Relaxed point defects in CsScZnTe3 (Cmcm)

Each is one defect in a periodic cell, named by the atoms that it adds and removes. Nearby atoms may have rearranged, and its site needn't be the most stable one. Unless it was free, the lattice is the bulk crystal's, which may come from another functional.

One Te vacancy (Cs8Sc8Te23Zn8, charge +2), relaxed in r2SCAN:
47
Lattice="6.4326 -8.5461 0 4.2884 0 -11.3276 10.7209 8.5461 0" pbc="T T T"
Sc 17.241 -0.029 -11.301
Te 14.947 -1.955 -10.784
Te 6.489 -1.937 -10.778
Te 12.877 6.536 -10.767
Te 8.498 0.998 -8.574
Te 12.962 0.988 -8.587
Cs 10.737 4.221 -8.559
Te 10.706 -7.573 -8.498
Cs 8.54 -4.354 -8.452
Zn 6.393 -0.676 -8.486
Zn 15.04 -0.721 -8.477
Zn 19.295 -0.664 -8.507
Te 17.145 0.95 -8.513
Cs 15.033 4.238 -8.522
Cs 12.867 -4.326 -8.372
Zn 10.733 0.054 -7.727
Te 12.878 6.554 -6.258
Te 15.062 -2.051 -6.236
Te 6.401 -1.995 -6.232
Te 10.705 -2.018 -6.243
Sc 4.257 -0.012 -5.685
Sc 17.182 -0.038 -5.667
Sc 8.468 -0.081 -5.561
Sc 12.984 -0.134 -5.559
Te 10.726 1.847 -5.218
Te 8.577 -6.593 -5.11
Te 6.428 1.938 -5.076
Te 15.006 1.905 -5.133
Cs 6.36 -4.224 -3.043
Cs 12.907 4.349 -3.032
Zn 10.77 0.568 -2.922
Cs 8.584 4.26 -2.876
Cs 10.754 -4.267 -2.81
Te 4.247 -0.966 -2.762
Te 12.903 -1.047 -2.81
Zn 6.414 0.614 -2.83
Zn 15.027 0.637 -2.843
Zn 2.088 0.674 -2.846
Te 10.724 7.548 -2.829
Te 8.579 -1.02 -2.747
Te 10.913 2.061 -0.724
Te 8.398 -6.418 -0.626
Te 15.019 1.977 -0.594
Te 6.451 1.762 -0.492
Sc 3.955 0.266 -0.105
Sc 8.915 0.255 -0.094
Sc 17.091 -0.02 -0.007

One Sc vacancy (Cs8Sc7Te24Zn8, charge -3), relaxed in r2SCAN:
47
Lattice="6.4326 -8.5461 0 4.2884 0 -11.3276 10.7209 8.5461 0" pbc="T T T"
Sc 17.25 0.011 -11.31
Te 14.965 -1.957 -10.775
Te 12.674 6.45 -10.751
Te 6.61 -2.086 -10.739
Te 10.751 -1.94 -10.746
Cs 12.838 -4.368 -8.594
Zn 6.37 -0.691 -8.594
Zn 19.35 -0.66 -8.622
Cs 15.023 4.306 -8.623
Te 10.728 -7.601 -8.453
Cs 8.634 -4.399 -8.5
Zn 10.725 -0.606 -8.508
Zn 15.012 -0.63 -8.529
Te 8.563 0.978 -8.469
Te 12.875 1.021 -8.486
Te 17.143 0.99 -8.491
Cs 10.659 4.216 -8.461
Te 10.739 -1.967 -6.26
Te 14.972 -1.982 -6.277
Te 12.874 6.572 -6.287
Te 6.446 -1.975 -6.232
Sc 4.271 0.037 -5.722
Sc 8.554 -0.024 -5.692
Sc 12.888 0.019 -5.641
Sc 17.171 -0.039 -5.611
Te 6.47 1.978 -5.055
Te 10.703 1.962 -5.075
Te 14.995 1.971 -5.103
Te 8.568 -6.573 -5.04
Cs 10.78 -4.222 -2.872
Te 12.879 -0.98 -2.864
Te 10.707 7.593 -2.881
Te 4.291 -0.998 -2.844
Te 8.564 -1.025 -2.847
Zn 6.421 0.619 -2.808
Zn 10.716 0.603 -2.826
Cs 12.806 4.396 -2.834
Cs 6.418 -4.309 -2.707
Zn 2.083 0.653 -2.709
Zn 15.07 0.69 -2.741
Cs 8.604 4.365 -2.738
Te 8.766 -6.453 -0.583
Te 10.689 1.936 -0.587
Te 6.473 1.951 -0.562
Te 14.833 2.082 -0.592
Sc 4.19 -0.015 -0.024
Sc 8.576 -0.002 -0.002

One interstitial Te atom (Cs8Sc8Te25Zn8, charge -2), loosely relaxed in r2SCAN:
49
Lattice="6.4326 -8.5461 0 4.2884 0 -11.3276 10.7209 8.5461 0" pbc="T T T"
Sc 12.802 -0.148 -11.318
Sc 4.33 -0.008 -11.288
Sc 8.551 0.078 -11.285
Sc 17.138 0.644 -11.276
Te 17.048 3.494 -10.867
Te 15.081 -1.882 -10.767
Te 12.801 6.748 -10.76
Te 10.612 -2.024 -10.741
Te 6.469 -1.739 -10.635
Cs 12.882 -4.275 -8.618
Cs 10.781 4.289 -8.602
Zn 10.705 -0.671 -8.5
Zn 15.034 -0.689 -8.463
Zn 19.311 -0.638 -8.459
Te 12.863 0.911 -8.49
Te 10.674 -7.451 -8.425
Zn 6.432 -0.418 -8.435
Te 8.643 1.083 -8.441
Te 17.157 0.947 -8.3
Cs 8.618 -4.289 -8.25
Cs 14.842 4.221 -8.227
Te 6.405 -1.909 -6.26
Te 15.003 -2.083 -6.228
Te 10.727 -2.013 -6.229
Te 12.911 6.561 -6.201
Sc 12.873 -0.08 -5.616
Sc 17.167 -0.112 -5.607
Sc 4.286 0.033 -5.634
Sc 8.583 -0.028 -5.644
Te 15.031 1.845 -5.103
Te 10.722 1.918 -5.148
Te 8.566 -6.604 -5.014
Te 6.452 1.965 -5.042
Cs 6.414 -4.224 -2.978
Zn 10.619 0.46 -2.976
Cs 12.928 4.201 -3.041
Te 8.494 -1.151 -2.903
Zn 15.15 0.445 -2.889
Cs 8.552 4.382 -2.879
Cs 10.766 -4.233 -2.775
Te 4.298 -0.987 -2.796
Te 12.871 -0.962 -2.799
Zn 2.154 0.62 -2.76
Zn 6.45 0.619 -2.784
Te 10.853 7.39 -2.815
Te 10.259 1.851 -0.862
Te 15.392 1.953 -0.828
Te 8.613 -6.492 -0.582
Te 6.429 1.966 -0.553

One interstitial Te atom (Cs8Sc8Te25Zn8, charge -1, atomic moments summing to 0.6 μB), loosely relaxed in r2SCAN:
49
Lattice="6.4326 -8.5461 0 4.2884 0 -11.3276 10.7209 8.5461 0" pbc="T T T"
Sc 8.571 0.017 -11.251
Sc 12.727 -0.227 -11.195
Sc 4.402 -0.078 -11.209
Te 12.808 6.702 -10.79
Te 10.6 -2.1 -10.674
Te 15.081 -1.904 -10.734
Te 6.502 -1.885 -10.623
Zn 19.3 -0.562 -8.55
Cs 10.756 4.264 -8.57
Cs 12.897 -4.308 -8.514
Zn 15.024 -0.675 -8.451
Cs 14.947 4.269 -8.491
Te 10.737 -7.503 -8.409
Cs 8.515 -4.372 -8.429
Zn 10.7 -0.707 -8.441
Zn 6.464 -0.534 -8.417
Te 12.847 0.92 -8.434
Te 8.633 1.018 -8.41
Te 17.128 0.995 -8.379
Te 12.899 6.613 -6.325
Te 6.426 -1.966 -6.215
Te 10.729 -2.016 -6.167
Te 15.019 -2.015 -6.194
Sc 4.32 0.005 -5.595
Sc 8.573 -0.045 -5.591
Sc 12.861 -0.031 -5.616
Sc 17.182 -0.049 -5.606
Te 10.697 1.946 -5.131
Te 15.05 1.916 -5.115
Te 8.606 -6.604 -5.024
Te 6.455 1.958 -5.022
Cs 12.952 4.425 -3.412
Cs 6.478 -4.22 -2.924
Zn 10.63 0.622 -2.892
Cs 8.532 4.448 -2.894
Te 8.549 -1.086 -2.824
Te 4.32 -1.005 -2.78
Te 12.863 -0.832 -2.753
Zn 2.18 0.622 -2.762
Zn 6.461 0.618 -2.765
Zn 15.101 0.673 -2.808
Te 10.778 7.523 -2.801
Cs 10.775 -4.23 -2.73
Te 10.048 1.888 -0.708
Te 15.518 1.985 -0.607
Te 8.658 -6.565 -0.534
Te 6.37 1.919 -0.507
Te 12.649 3.252 -0.152
Sc 12.845 0.434 -0.008

One interstitial Cs atom (Cs9Sc8Te24Zn8, charge +1), relaxed in r2SCAN:
49
Lattice="6.4326 -8.5461 0 4.2884 0 -11.3276 10.7209 8.5461 0" pbc="T T T"
Sc 8.571 -0.001 -11.32
Te 14.975 -1.972 -10.774
Te 6.297 -1.87 -10.82
Te 12.802 6.502 -10.775
Te 10.75 -1.939 -10.743
Cs 8.264 -4.51 -9.983
Te 12.894 1.05 -8.56
Te 10.65 -7.58 -8.493
Cs 12.887 -4.308 -8.543
Zn 19.277 -0.707 -8.531
Zn 6.409 -0.622 -8.515
Zn 10.73 -0.561 -8.528
Zn 15.02 -0.615 -8.524
Te 8.541 1.01 -8.51
Te 17.198 0.974 -8.525
Cs 10.693 4.207 -8.515
Cs 15.008 4.224 -8.525
Cs 9.172 -4.533 -6.73
Te 6.496 -1.986 -6.278
Te 14.955 -1.993 -6.294
Te 12.887 6.457 -6.299
Te 10.859 -1.695 -6.19
Sc 17.143 -0.185 -5.724
Sc 8.574 0.1 -5.667
Sc 12.954 0.163 -5.712
Sc 4.277 -0.147 -5.635
Te 15.156 1.958 -5.194
Te 6.305 1.957 -5.106
Te 10.713 2.056 -5.117
Te 8.511 -6.994 -4.72
Zn 15.04 0.34 -3.149
Cs 12.908 4.241 -3.035
Te 12.804 -1.068 -2.923
Te 8.584 -0.947 -2.868
Zn 10.754 0.673 -2.884
Te 10.678 7.263 -2.852
Cs 6.506 -4.289 -2.823
Te 4.367 -1.149 -2.776
Zn 6.393 0.629 -2.839
Cs 8.496 4.225 -2.843
Cs 10.691 -4.277 -2.618
Zn 2.1 0.24 -2.525
Te 14.99 1.726 -0.986
Te 6.414 1.943 -0.572
Te 10.777 1.972 -0.607
Te 8.514 -6.657 -0.509
Sc 12.838 -0.089 -0.081
Sc 17.03 -0.06 -0.051
Sc 8.606 0.039 -0.038

One interstitial Zn atom (Cs8Sc8Te24Zn9, charge +2), relaxed in r2SCAN:
49
Lattice="6.4326 -8.5461 0 4.2884 0 -11.3276 10.7209 8.5461 0" pbc="T T T"
Sc 8.641 0.014 -11.303
Te 6.479 -2.015 -10.787
Te 10.717 -1.976 -10.77
Te 14.93 -2.039 -10.8
Te 12.846 6.749 -10.715
Zn 19.26 0.851 -9.976
Zn 14.937 -0.705 -8.556
Te 10.711 -7.554 -8.459
Cs 12.843 -4.33 -8.463
Zn 6.477 -0.692 -8.549
Zn 10.721 -0.65 -8.509
Te 8.563 0.984 -8.507
Te 12.869 0.993 -8.534
Te 17.12 0.984 -8.465
Cs 10.7 4.2 -8.5
Cs 15.004 4.224 -8.469
Cs 8.591 -4.212 -8.417
Zn 12.875 7.628 -8.202
Te 6.408 -1.952 -6.273
Te 15.019 -1.965 -6.273
Te 10.722 -1.951 -6.238
Te 12.858 6.431 -6.033
Sc 8.574 0.001 -5.67
Sc 12.853 0.005 -5.746
Sc 17.149 -0.048 -5.581
Sc 4.283 -0.054 -5.529
Te 8.563 -6.642 -5.109
Te 6.398 1.931 -5.117
Te 15.022 1.922 -5.084
Te 10.726 1.959 -5.127
Cs 6.507 -4.163 -3.002
Cs 10.722 -4.243 -2.918
Te 8.583 -0.98 -2.854
Te 12.85 -1.03 -2.866
Zn 14.992 0.547 -2.863
Zn 10.708 0.655 -2.875
Cs 8.544 4.281 -2.941
Te 4.297 -1.022 -2.786
Zn 2.16 0.625 -2.835
Zn 6.431 0.631 -2.845
Cs 12.83 4.271 -2.847
Te 10.719 7.505 -2.801
Te 15.113 2.158 -0.773
Te 8.645 -6.542 -0.599
Te 6.444 1.991 -0.6
Te 10.7 1.979 -0.594
Sc 12.57 -0.106 -0.171
Sc 0.273 -0.007 -0.116
Sc 8.506 -0.001 -0.041

One interstitial Sc atom (Cs8Sc9Te24Zn8, charge +3), loosely relaxed in r2SCAN:
49
Lattice="6.4326 -8.5461 0 4.2884 0 -11.3276 10.7209 8.5461 0" pbc="T T T"
Sc 12.994 0.079 -11.322
Te 14.927 -2.051 -10.818
Te 12.895 6.505 -10.81
Te 6.609 -1.914 -10.638
Te 10.629 -1.881 -10.618
Cs 15.061 4.31 -8.561
Te 10.548 -7.517 -8.525
Cs 12.773 -4.319 -8.511
Sc 8.631 -1.645 -8.522
Zn 14.954 -0.853 -8.512
Zn 19.244 -0.798 -8.518
Zn 6.151 -0.407 -8.508
Zn 11.076 -0.324 -8.492
Te 17.072 0.751 -8.517
Te 8.586 1.111 -8.521
Te 13.106 1.125 -8.498
Cs 10.748 4.266 -8.517
Cs 8.274 -4.844 -8.443
Te 6.594 -1.914 -6.381
Te 10.609 -1.902 -6.405
Te 14.94 -2.07 -6.217
Te 12.931 6.507 -6.22
Sc 17.144 -0.136 -5.678
Sc 4.189 0.039 -5.688
Sc 12.991 0.035 -5.627
Sc 8.586 0.155 -5.44
Te 8.519 -6.634 -5.074
Te 15.092 1.92 -5.09
Te 6.375 1.973 -5.117
Te 10.782 1.965 -5.111
Te 12.865 -1.052 -2.887
Te 4.315 -1.01 -2.882
Cs 8.598 4.279 -2.876
Cs 12.901 4.282 -2.891
Cs 6.42 -4.253 -2.794
Cs 10.709 -4.26 -2.842
Te 8.58 -0.99 -2.807
Zn 2.112 0.584 -2.824
Zn 10.774 0.63 -2.846
Zn 15.016 0.575 -2.846
Zn 6.446 0.66 -2.846
Te 10.735 7.478 -2.812
Te 8.528 -6.589 -0.587
Te 14.965 1.913 -0.595
Te 6.512 2.005 -0.594
Te 10.805 1.961 -0.6
Sc 4.324 0.171 -0.246
Sc 17.053 0.001 -0.077
Sc 12.852 -0.114 -0.041

One interstitial Sc atom (Cs8Sc9Te24Zn8, charge +2, atomic moments summing to 0.7 μB), loosely relaxed in r2SCAN:
49
Lattice="6.4326 -8.5461 0 4.2884 0 -11.3276 10.7209 8.5461 0" pbc="T T T"
Te 14.942 -2.046 -10.814
Te 12.887 6.515 -10.804
Te 6.57 -1.913 -10.679
Te 10.651 -1.883 -10.654
Te 10.554 -7.518 -8.526
Cs 8.3 -4.8 -8.457
Cs 12.77 -4.308 -8.508
Sc 8.62 -1.558 -8.517
Zn 14.949 -0.838 -8.513
Zn 19.247 -0.779 -8.514
Zn 6.153 -0.421 -8.515
Zn 11.055 -0.334 -8.502
Te 17.071 0.767 -8.516
Te 13.09 1.119 -8.498
Te 8.572 1.17 -8.516
Cs 10.75 4.256 -8.515
Cs 15.064 4.316 -8.55
Te 10.637 -1.89 -6.368
Te 6.559 -1.909 -6.345
Te 14.958 -2.063 -6.22
Te 12.916 6.514 -6.223
Sc 17.147 -0.12 -5.674
Sc 4.226 0.021 -5.68
Sc 12.954 0.013 -5.641
Sc 8.588 0.111 -5.483
Te 8.53 -6.641 -5.084
Te 15.076 1.908 -5.086
Te 6.387 1.976 -5.116
Te 10.782 1.968 -5.101
Te 12.865 -1.058 -2.881
Te 4.32 -1.014 -2.892
Cs 8.6 4.273 -2.874
Cs 12.904 4.281 -2.872
Cs 10.708 -4.26 -2.847
Cs 6.42 -4.246 -2.807
Te 8.58 -0.995 -2.801
Zn 2.13 0.583 -2.826
Zn 10.764 0.62 -2.846
Zn 15.018 0.561 -2.845
Zn 6.448 0.656 -2.848
Te 10.741 7.477 -2.818
Te 8.54 -6.595 -0.59
Te 10.796 1.946 -0.593
Te 14.978 1.901 -0.596
Te 6.502 1.996 -0.595
Sc 4.323 0.114 -0.203
Sc 17.089 -0.015 -0.067
Sc 12.852 -0.107 -0.041
Sc 8.672 0.055 -0.001

Te in place of one Cs atom (Cs7Sc8Te25Zn8, charge +1), loosely relaxed in r2SCAN:
48
Lattice="6.4326 -8.5461 0 4.2884 0 -11.3276 10.7209 8.5461 0" pbc="T T T"
Sc 8.585 -0.023 -11.325
Te 6.429 -1.973 -10.796
Te 10.701 -2.014 -10.802
Te 15 -1.964 -10.768
Te 12.881 6.611 -10.767
Cs 14.912 4.16 -8.654
Cs 12.974 -4.365 -8.648
Zn 10.718 -0.678 -8.556
Zn 6.483 -0.607 -8.564
Te 10.74 -7.545 -8.498
Cs 8.557 -4.331 -8.543
Zn 14.948 -0.617 -8.536
Zn 19.339 -0.621 -8.527
Te 17.153 0.948 -8.494
Te 8.627 1.001 -8.521
Te 12.811 0.985 -8.473
Te 10.768 4.965 -7.603
Te 15.189 -2.187 -6.365
Te 10.761 -1.986 -6.269
Te 6.386 -1.945 -6.296
Te 12.758 6.387 -6.332
Sc 8.584 -0.071 -5.709
Sc 17.158 0.042 -5.667
Sc 4.588 0.246 -5.648
Sc 12.547 0.215 -5.629
Te 14.951 1.871 -5.154
Te 8.621 -6.649 -5.148
Te 6.589 2.068 -5.051
Te 10.56 2.015 -4.992
Te 4.307 -1.003 -2.97
Cs 6.425 -4.293 -2.901
Te 8.546 -1.07 -2.866
Te 12.873 -1.025 -2.933
Zn 2.17 0.61 -2.85
Te 10.731 7.548 -2.88
Cs 10.736 -4.249 -2.78
Zn 10.679 0.545 -2.82
Zn 6.46 0.62 -2.819
Zn 15.001 0.611 -2.841
Cs 12.871 4.278 -2.803
Cs 8.581 4.348 -2.6
Te 8.601 -6.596 -0.619
Te 6.427 1.917 -0.566
Te 10.732 1.899 -0.589
Te 15.006 1.948 -0.601
Sc 6.447 -8.539 -0.045
Sc 8.558 -0.05 -0.036
Sc 12.867 -0.048 -0.014

Te in place of one Cs atom (Cs7Sc8Te25Zn8, charge -1), loosely relaxed in r2SCAN:
48
Lattice="6.4326 -8.5461 0 4.2884 0 -11.3276 10.7209 8.5461 0" pbc="T T T"
Sc 10.682 -8.504 -11.305
Sc 17.142 0.109 -11.313
Te 6.368 -1.977 -10.806
Te 10.705 -2.032 -10.799
Te 12.805 6.693 -10.77
Te 14.995 -1.843 -10.721
Te 10.758 -7.513 -8.493
Cs 8.614 -4.271 -8.518
Cs 13.269 -4.345 -8.461
Zn 10.641 -0.794 -8.501
Zn 6.424 -0.702 -8.514
Zn 15.254 -0.614 -8.476
Zn 19.3 -0.566 -8.507
Te 8.565 0.872 -8.513
Te 12.712 0.947 -8.519
Te 17.186 1.145 -8.493
Te 11.524 3.454 -8.494
Cs 14.987 4.318 -8.531
Te 6.384 -2.001 -6.235
Te 10.726 -2.038 -6.202
Te 15.007 -1.838 -6.228
Te 12.81 6.683 -6.249
Sc 4.265 0.003 -5.662
Sc 8.561 -0.049 -5.701
Sc 12.797 0.019 -5.553
Sc 17.164 0.097 -5.638
Te 8.59 -6.508 -5.067
Te 6.432 1.937 -5.071
Te 10.657 1.942 -5.126
Te 14.944 2.021 -5.1
Te 8.545 -1.058 -2.859
Te 4.232 -1.025 -2.857
Zn 10.65 0.645 -2.876
Cs 12.783 4.336 -2.945
Cs 6.403 -4.235 -2.848
Cs 10.737 -4.241 -2.785
Te 12.846 -0.967 -2.8
Zn 6.387 0.596 -2.806
Zn 2.138 0.665 -2.83
Zn 14.983 0.697 -2.841
Cs 8.539 4.323 -2.829
Te 10.689 7.614 -2.837
Te 8.584 -6.569 -0.567
Te 6.398 1.94 -0.58
Te 10.66 2.005 -0.622
Te 14.994 2.059 -0.603
Sc 8.514 -0.001 -0.136
Sc 4.276 -0.038 -0.008

Te in place of one Cs atom (Cs7Sc8Te25Zn8, charge -3), loosely relaxed in r2SCAN:
48
Lattice="6.4326 -8.5461 0 4.2884 0 -11.3276 10.7209 8.5461 0" pbc="T T T"
Sc 10.711 -8.516 -11.294
Te 10.73 -2.054 -10.781
Te 6.371 -1.997 -10.798
Te 14.991 -1.838 -10.836
Te 12.805 6.739 -10.815
Te 10.688 3.839 -8.904
Cs 14.509 4.228 -8.594
Te 10.778 -7.554 -8.461
Cs 13.356 -4.376 -8.492
Cs 8.562 -4.33 -8.518
Zn 6.452 -0.776 -8.483
Zn 10.743 -0.764 -8.497
Zn 14.981 -0.727 -8.473
Zn 19.239 -0.543 -8.529
Te 8.573 0.818 -8.482
Te 12.847 0.88 -8.523
Te 17.07 1.073 -8.516
Te 12.822 6.679 -6.272
Te 6.345 -2.106 -6.219
Te 10.766 -2.09 -6.241
Te 15.094 -1.954 -6.16
Sc 12.881 -0.029 -5.795
Sc 8.554 -0.106 -5.705
Sc 17.14 0.062 -5.707
Sc 4.303 -0.04 -5.612
Te 10.682 1.922 -5.205
Te 8.604 -6.538 -5.064
Te 14.987 2.016 -5.117
Te 6.441 1.84 -4.893
Cs 12.777 4.305 -2.967
Te 8.629 -1.094 -2.881
Te 12.884 -0.956 -2.854
Zn 10.702 0.625 -2.948
Cs 6.436 -4.224 -2.849
Te 4.209 -1.067 -2.841
Zn 2.132 0.638 -2.828
Zn 14.989 0.695 -2.845
Cs 8.53 4.309 -2.846
Te 10.689 7.606 -2.832
Cs 10.8 -4.266 -2.691
Zn 6.442 0.575 -2.484
Te 10.662 2.016 -0.695
Te 8.6 -6.576 -0.579
Te 15.002 2.062 -0.604
Te 6.416 2.159 -0.162
Sc 4.398 0.001 -0.057
Sc 8.467 0.034 -0.127
Sc 12.798 0.077 -0.045

Te in place of one Cs atom (Cs7Sc8Te25Zn8, charge -2, atomic moments summing to 0.6 μB), loosely relaxed in r2SCAN:
48
Lattice="6.4326 -8.5461 0 4.2884 0 -11.3276 10.7209 8.5461 0" pbc="T T T"
Sc 21.407 0.027 -11.313
Te 10.742 -2.081 -10.783
Te 6.338 -2.033 -10.806
Te 15.038 -1.89 -10.759
Te 12.803 6.714 -10.794
Te 10.997 3.804 -8.592
Te 10.757 -7.539 -8.49
Cs 8.589 -4.318 -8.492
Zn 6.403 -0.772 -8.507
Zn 10.739 -0.816 -8.5
Zn 14.972 -0.597 -8.491
Zn 19.233 -0.546 -8.521
Te 8.565 0.761 -8.508
Te 12.718 0.999 -8.536
Te 17.085 1.113 -8.517
Cs 14.682 4.274 -8.531
Cs 13.47 -4.41 -8.432
Te 12.8 6.705 -6.252
Te 6.359 -2.059 -6.225
Te 10.767 -2.065 -6.209
Te 15.043 -1.856 -6.203
Sc 8.569 -0.096 -5.692
Sc 4.27 -0.018 -5.66
Sc 12.835 0.03 -5.721
Sc 17.139 0.105 -5.693
Te 10.644 1.942 -5.177
Te 8.603 -6.52 -5.061
Te 14.961 2.047 -5.098
Te 6.439 1.889 -5.041
Te 4.225 -1.06 -2.851
Te 8.573 -1.093 -2.853
Zn 10.654 0.633 -2.928
Cs 12.759 4.313 -2.945
Cs 6.429 -4.25 -2.834
Te 12.857 -0.94 -2.843
Zn 6.416 0.54 -2.763
Zn 2.136 0.64 -2.828
Zn 14.98 0.701 -2.843
Cs 8.525 4.315 -2.825
Te 10.682 7.611 -2.846
Cs 10.772 -4.25 -2.729
Te 10.656 1.986 -0.657
Te 8.604 -6.605 -0.559
Te 14.997 2.053 -0.592
Te 6.398 1.892 -0.534
Sc 8.554 -0.043 -0.058
Sc 4.293 -0.097 -0.002
Sc 12.83 0.084 -0.026

Te in place of one Zn atom (Cs8Sc8Te25Zn7, charge +2), loosely relaxed in r2SCAN:
48
Lattice="6.4326 -8.5461 0 4.2884 0 -11.3276 10.7209 8.5461 0" pbc="T T T"
Te 6.383 -2.007 -10.803
Te 15.074 -2.033 -10.809
Te 12.857 6.523 -10.775
Te 10.684 -1.822 -10.645
Te 10.642 -7.567 -8.48
Cs 8.528 -4.344 -8.501
Cs 12.807 -4.171 -8.47
Zn 15.326 -0.893 -8.494
Zn 6.155 -0.841 -8.495
Zn 19.294 -0.683 -8.512
Te 10.71 -0.053 -8.497
Te 8.003 1.047 -8.463
Te 13.437 0.97 -8.53
Te 17.216 0.966 -8.529
Cs 10.767 4.125 -8.485
Cs 15.058 4.296 -8.515
Te 10.687 -1.825 -6.35
Te 15.081 -2.053 -6.19
Te 6.39 -1.997 -6.173
Te 12.88 6.536 -6.242
Sc 4.222 -0.021 -5.668
Sc 17.22 -0.041 -5.656
Sc 13.08 0.031 -5.612
Sc 8.353 0.101 -5.588
Te 10.718 1.929 -5.252
Te 8.583 -6.588 -5.081
Te 15.097 1.978 -5.115
Te 6.328 2.009 -4.959
Zn 10.76 0.618 -2.963
Cs 12.876 4.305 -2.959
Cs 6.412 -4.239 -2.917
Te 12.89 -1.029 -2.907
Zn 15.039 0.628 -2.864
Te 4.27 -0.986 -2.762
Te 8.575 -0.998 -2.839
Zn 2.106 0.648 -2.818
Cs 8.605 4.281 -2.825
Te 10.726 7.53 -2.837
Zn 6.407 0.643 -2.708
Cs 10.732 -4.287 -2.633
Te 10.833 1.97 -0.71
Te 8.456 -6.528 -0.578
Te 15.009 1.958 -0.612
Te 6.468 1.926 -0.405
Sc 4.062 0.086 -0.06
Sc 8.811 0.055 -0.08
Sc 12.944 -0.034 -0.017
Sc 17.082 -0.037 -0.017

Te in place of one Zn atom (Cs8Sc8Te25Zn7, charge +1, atomic moments summing to 0.6 μB), loosely relaxed in r2SCAN:
48
Lattice="6.4326 -8.5461 0 4.2884 0 -11.3276 10.7209 8.5461 0" pbc="T T T"
Te 10.703 -2.006 -10.96
Te 15.095 -2.065 -10.821
Te 6.382 -2.021 -10.802
Te 12.863 6.528 -10.758
Cs 8.577 -4.264 -8.55
Cs 12.769 -4.109 -8.555
Te 10.645 -7.551 -8.511
Zn 15.315 -0.881 -8.523
Zn 6.16 -0.821 -8.513
Zn 19.292 -0.673 -8.506
Te 13.383 0.943 -8.54
Te 17.212 0.974 -8.522
Te 8.017 1.066 -8.515
Cs 10.756 4.063 -8.458
Cs 15.056 4.276 -8.469
Te 10.656 -0.088 -8.333
Te 6.425 -1.955 -6.191
Te 15.057 -2.026 -6.204
Te 10.699 -1.854 -6.196
Te 12.874 6.548 -6.238
Sc 4.236 0.004 -5.691
Sc 17.193 -0.029 -5.672
Sc 13.018 0.082 -5.616
Sc 8.442 0.163 -5.607
Te 8.564 -6.567 -5.109
Te 10.74 2.016 -5.12
Te 15.083 2.004 -5.085
Te 6.346 2.038 -4.99
Cs 6.427 -4.233 -2.868
Te 8.598 -0.968 -2.878
Te 12.896 -1.002 -2.884
Zn 2.106 0.652 -2.853
Zn 10.766 0.66 -2.877
Te 10.723 7.531 -2.852
Te 4.263 -0.978 -2.845
Zn 6.414 0.641 -2.757
Zn 15.045 0.639 -2.844
Cs 8.596 4.294 -2.776
Cs 12.881 4.306 -2.831
Cs 10.706 -4.291 -2.682
Te 8.521 -6.588 -0.59
Te 10.772 1.928 -0.601
Te 15.013 1.945 -0.585
Te 6.457 1.907 -0.453
Sc 8.675 -0.062 -0.052
Sc 4.198 -0.016 -0.081
Sc 12.915 -0.039 -0.007
Sc 17.111 -0.039 -0.026

Te in place of one Sc atom (Cs8Sc7Te25Zn8, charge +1), relaxed in r2SCAN:
48
Lattice="6.4326 -8.5461 0 4.2884 0 -11.3276 10.7209 8.5461 0" pbc="T T T"
Sc 8.683 -0.006 -11.294
Te 6.497 -1.968 -10.742
Te 10.738 -1.997 -10.747
Te 14.997 -1.991 -10.736
Te 12.784 6.602 -10.724
Te 10.728 -7.572 -8.502
Zn 10.739 -0.649 -8.493
Zn 14.995 -0.633 -8.486
Te 8.603 0.991 -8.491
Te 12.862 0.995 -8.51
Te 17.108 1.037 -8.515
Cs 14.985 4.268 -8.466
Cs 8.597 -4.335 -8.43
Cs 12.881 -4.313 -8.445
Zn 6.487 -0.652 -8.445
Zn 19.233 -0.607 -8.441
Cs 10.712 4.207 -8.416
Te 6.458 -2.003 -6.215
Te 10.733 -1.965 -6.234
Te 15.027 -1.931 -6.208
Te 12.822 6.596 -6.198
Sc 17.132 0.079 -5.758
Sc 8.589 -0.015 -5.66
Sc 12.853 0.016 -5.671
Sc 4.311 -0.082 -5.569
Te 8.622 -6.597 -5.135
Te 6.414 1.933 -5.123
Te 10.709 1.967 -5.096
Te 14.985 2 -5.114
Cs 6.46 -4.268 -2.861
Cs 10.728 -4.209 -2.917
Zn 2.207 0.604 -2.892
Zn 14.953 0.647 -2.886
Cs 8.562 4.312 -2.891
Cs 12.846 4.334 -2.901
Te 4.335 -1.037 -2.815
Te 8.58 -0.996 -2.822
Te 12.837 -0.99 -2.842
Zn 6.448 0.631 -2.848
Zn 10.703 0.65 -2.837
Te 10.715 7.565 -2.835
Te 8.659 -6.608 -0.609
Te 6.443 1.986 -0.596
Te 10.706 2.001 -0.586
Te 14.945 1.967 -0.591
Sc 8.578 0.002 -0.003
Sc 12.758 0.004 -0.034
Te 17.153 0 -0.006
